Relaxed structures: Al0.125Ga0.875As/Al0.375Ga0.625As on GaAs(001)

Each layer is strained to the substrate's lattice, and an alloy is one quasirandom cell.

A superlattice of the two layers (Al13As48Ga35), relaxed in r2SCAN:
96
Lattice="7.9917 0 0 0 7.9917 0 0 0 33.9393" pbc="T T T"
Al 7.991 0 0.702
Ga 0 3.999 0.701
Ga 3.996 3.998 0.704
Ga 3.995 7.991 0.704
As 5.996 0.001 2.117
As 1.998 3.997 2.118
As 5.994 3.995 2.118
As 1.996 7.991 2.116
Ga 1.999 1.998 3.533
Al 5.992 1.997 3.53
Ga 1.999 5.994 3.532
Ga 5.993 5.994 3.53
As 3.997 1.999 4.945
As 7.989 1.998 4.943
As 0 5.994 4.945
As 3.996 5.993 4.946
Ga 0.001 0 6.36
Ga 3.994 0 6.36
Ga 0.001 3.996 6.359
Ga 3.994 3.996 6.359
As 5.994 0 7.772
As 1.999 3.997 7.772
As 5.993 3.996 7.771
As 1.998 7.991 7.774
Ga 1.998 1.999 9.186
Ga 5.994 1.999 9.186
Ga 1.998 5.992 9.185
Ga 5.994 5.992 9.185
As 0 1.996 10.601
As 3.996 1.998 10.6
As 0.001 5.995 10.599
As 3.995 5.994 10.598
Ga 0 3.997 12.01
Ga 3.996 3.998 12.012
Ga 3.995 7.99 12.015
Al 7.99 7.99 12.012
As 1.995 0 13.426
As 5.996 0.002 13.426
As 1.999 3.995 13.425
As 5.993 3.993 13.425
Ga 1.999 1.999 14.844
Al 5.993 1.998 14.84
Ga 1.999 5.992 14.839
Ga 5.993 5.991 14.837
As 3.998 1.999 16.255
As 7.989 1.995 16.254
As 0 5.995 16.252
As 3.996 5.993 16.253
Ga 0.001 3.999 17.664
Ga 3.994 3.999 17.669
Al 0.002 7.988 17.668
Ga 3.995 7.989 17.67
As 1.997 0.001 19.084
As 5.995 0.002 19.082
As 1.997 3.994 19.083
As 5.994 3.993 19.082
Al 2 1.998 20.5
Al 5.992 1.998 20.5
Ga 2 5.992 20.495
Ga 5.992 5.992 20.494
As 0 1.997 21.911
As 3.996 1.997 21.913
As 0 5.995 21.914
As 3.996 5.996 21.915
Al 0 0.001 23.328
Al 3.996 0.003 23.332
Al 0 3.995 23.322
Ga 3.996 3.997 23.329
As 1.996 3.997 24.739
As 5.996 3.997 24.739
As 1.997 7.991 24.74
As 5.995 7.991 24.74
Ga 1.999 2 26.157
Ga 5.993 2 26.157
Ga 1.999 5.992 26.157
Ga 5.993 5.992 26.157
As 0 1.997 27.573
As 3.996 1.998 27.573
As 0 5.994 27.569
As 3.996 5.994 27.57
Ga 0 3.999 28.982
Ga 3.996 3.999 28.983
Al 0 7.988 28.984
Ga 3.996 7.989 28.986
As 1.996 0.003 30.399
As 5.996 0.003 30.4
As 1.999 3.993 30.399
As 5.993 3.993 30.399
Al 1.999 1.998 31.817
Al 5.993 1.998 31.817
Ga 1.999 5.992 31.809
Ga 5.993 5.992 31.81
As 0 1.996 33.226
As 3.996 2 33.227
As 0.001 5.996 33.226
As 3.995 5.993 33.227
